Relaxed point defects in SrLa2O4 (Fd-3m)

Each is one defect in a periodic cell, named by the atoms that it adds and removes. Nearby atoms may have rearranged, and its site needn't be the most stable one. Unless it was free, the lattice is the bulk crystal's, which may come from another functional.

One interstitial Ni atom (La32NiO64Sr16), relaxed in r2SCAN:
113
Lattice="10.3222 -10.3222 0 10.3222 0 10.3222 0 -10.3222 10.3222" pbc="T T T"
La 7.763 -7.763 0
La 2.597 -2.597 0
O 7.604 -7.898 2.434
O 2.465 -2.732 2.434
La 7.771 -10.326 2.596
La 2.593 -5.164 2.582
La 0.039 -2.581 2.59
O 10.207 -10.465 2.73
O 5.027 -5.341 2.682
Sr 9.051 -6.454 3.857
Sr 3.886 -1.292 3.877
O 10.203 -12.759 5.027
O 7.909 -10.478 5.029
O 5.022 -7.627 4.995
O 2.739 -5.327 5.01
La 5.189 -5.189 5.119
La 7.762 -12.914 5.175
La 10.341 -10.324 5.166
La 7.693 -2.565 5.212
O 12.775 -10.137 5.277
O 10.47 -7.885 5.299
O 7.616 -5.015 5.299
O 5.265 -2.753 5.344
Sr 6.463 -9.042 6.443
Sr 11.633 -14.201 6.46
O 5.336 -5.101 7.507
O 7.597 -13.054 7.602
O 10.506 -10.163 7.596
O 2.426 -7.946 7.56
O 12.77 -7.832 7.555
O 7.534 -2.754 7.622
La 12.969 -10.244 7.684
La 10.331 -7.738 7.736
La 7.749 -5.176 7.744
La 7.775 -15.485 7.765
La 15.39 -13.002 7.778
O 10.202 -15.653 7.891
O 12.964 -12.651 7.89
O 5.02 -10.476 7.886
O 15.361 -10.528 7.908
O 7.897 -7.617 7.889
O 10.187 -5.309 7.886
Sr 3.957 -6.595 8.943
Sr 8.991 -11.581 8.997
Sr 14.213 -6.469 9.049
Sr 9.019 -1.328 9.031
O 10.196 -17.942 10.167
O 7.948 -15.66 10.193
O 5.028 -12.776 10.171
O 2.732 -10.483 10.17
O 13.058 -10.336 10.172
O 10.198 -7.593 10.17
O 7.943 -5.349 10.176
La 10.381 -15.535 10.317
Ni 14.378 -14.376 10.325
O 15.429 -12.839 10.262
La 12.612 -12.613 10.322
La 15.536 -10.381 10.33
La 5.164 -10.343 10.327
La 7.769 -7.768 10.322
La 10.345 -5.162 10.318
O 12.838 -15.425 10.385
O 10.335 -13.057 10.474
O 7.594 -10.197 10.477
O 17.943 -10.196 10.479
O 5.349 -7.94 10.47
O 15.66 -7.947 10.452
O 12.778 -5.028 10.473
O 10.483 -2.731 10.475
Sr 11.65 -19.341 11.615
Sr 6.47 -14.212 11.596
Sr 11.582 -8.992 11.648
Sr 16.92 -14.278 11.704
O 10.528 -15.361 12.738
O 12.649 -12.964 12.756
O 5.31 -10.185 12.759
O 15.653 -10.202 12.755
O 7.617 -7.895 12.755
O 10.476 -5.021 12.758
La 13.002 -15.389 12.867
La 7.738 -10.33 12.911
La 15.485 -7.775 12.881
La 5.176 -7.747 12.902
O 13.077 -17.855 13.023
La 10.244 -12.969 12.962
O 13.055 -7.595 13.043
O 15.424 -15.656 13.138
O 7.831 -12.768 13.091
O 18.271 -12.748 13.085
O 10.163 -10.505 13.05
Sr 14.201 -11.632 14.184
Sr 9.042 -6.463 14.202
O 15.338 -17.937 15.348
O 13.077 -15.586 15.301
O 7.886 -10.469 15.347
La 12.889 -18.015 15.433
O 10.138 -12.773 15.37
La 15.513 -15.508 15.526
La 10.325 -10.339 15.48
La 12.913 -7.762 15.469
O 15.649 -13.06 15.634
O 12.76 -10.203 15.62
O 10.478 -7.908 15.617
O 17.95 -15.344 15.652
Sr 16.776 -19.373 16.789
Sr 11.616 -14.206 16.769
O 10.463 -10.205 17.915
O 15.663 -15.349 17.962
La 15.489 -12.915 18.062
La 12.9 -10.358 18.056
La 10.327 -7.77 18.05
O 18.221 -17.927 18.211
O 13.056 -12.784 18.21
